Relaxed surfaces of Bi4S3Te3 (Cm)

Miller indices refer to the conventional cell with roughly a = 19.9 Å, b = 4.2 Å, c = 7.3 Å, beta = 97.0°. A slab's termination, or an adsorbate's site, needn't be the most stable one. Unless it was free, the lattice is the bulk crystal's, which may come from another functional.

A (100) slab (8 Bi, 6 S and 6 Te atoms), relaxed in r2SCAN+rVV10 with the first 8 atoms held:
20
Lattice="4.1952 0 0 0 7.2529 0 0 0 31.6874" pbc="T T F"
Bi 2.098 3.623 12.539
Bi 0 7.244 12.589
Te 2.098 1.223 14.374
Te 0 4.801 14.356
Te 2.098 6.022 17.313
S 0 2.372 17.737
Bi 0 0.021 19.094
Bi 2.098 3.541 19.116
Te 0 0.011 7.216
S 2.098 3.617 7.682
Bi 2.098 1.257 8.996
Bi 0 4.792 9.038
S 0 2.413 10.817
S 2.098 6.033 10.781
S 2.098 1.18 20.913
S 0 4.779 20.851
Bi 0 2.384 22.647
Bi 2.098 5.995 22.651
Te 0 7.205 24.444
Te 2.098 3.586 24.458

A (40-1) slab (12 Bi, 9 S and 9 Te atoms), relaxed in r2SCAN+rVV10 with the first 10 atoms held:
30
Lattice="4.1952 0 0 2.0976 16.6616 0 0 0 27.856" pbc="T T F"
Te 2.098 7.62 11.619
Bi 4.195 9.657 12.354
S 2.098 11.672 13.006
Bi 4.195 13.671 13.734
Te 4.195 4.683 13.829
Te 2.098 15.746 14.394
Bi 2.098 6.744 14.505
S 4.195 8.817 15.228
Bi 2.098 10.856 15.846
S 4.195 12.621 16.237
Te 2.098 13.442 7.268
Bi 4.195 15.547 8.137
S 4.195 0.743 8.718
Bi 2.098 3.004 9.423
Te 4.195 10.474 9.422
Te 4.195 4.955 9.912
Bi 2.098 12.506 10.061
S 4.195 14.754 10.626
Bi 4.195 0.152 11.405
S 2.098 1.89 11.842
Te 2.098 1.771 16.118
Bi 4.195 3.805 16.838
S 2.098 5.881 17.577
Bi 4.195 8.045 18.229
Te 2.098 15.414 18.488
Te 2.098 10.128 18.819
Bi 2.098 0.713 18.905
S 4.195 3.24 19.548
Bi 2.098 5.11 20.07
S 4.195 6.953 20.579

A (20-1) slab (12 Bi, 9 S and 9 Te atoms), relaxed in r2SCAN+rVV10 with the first 10 atoms held:
30
Lattice="4.1952 0 0 2.0976 11.739 0 0 0 30.5322" pbc="T T F"
Te 4.195 3.955 13.46
Bi 2.098 1.784 13.623
S 2.098 11.397 13.695
Bi 4.195 9.284 13.844
Te 2.098 7.12 13.924
S 2.098 1.746 16.337
Bi 2.098 11.702 16.635
S 4.195 9.58 16.824
Bi 2.098 7.387 16.928
Te 4.195 5.223 17.072
Te 4.193 7.767 7.178
Bi 2.097 5.769 7.408
S 4.195 3.403 7.59
Bi 2.097 1.443 7.741
Te 2.099 10.921 7.697
S 2.098 5.599 10.062
S 2.097 1.623 10.346
Bi 4.195 3.812 10.277
Bi 2.098 11.019 10.648
Te 4.195 8.893 10.829
Te 4.195 0.36 19.682
Bi 4.195 9.959 19.89
S 2.098 7.739 20.124
Bi 4.195 5.563 20.208
Te 2.098 3.413 20.276
S 4.196 9.861 22.497
Bi 2.098 7.971 22.722
S 4.195 6.023 22.921
Bi 2.099 3.441 23.249
Te 4.196 1.455 23.536
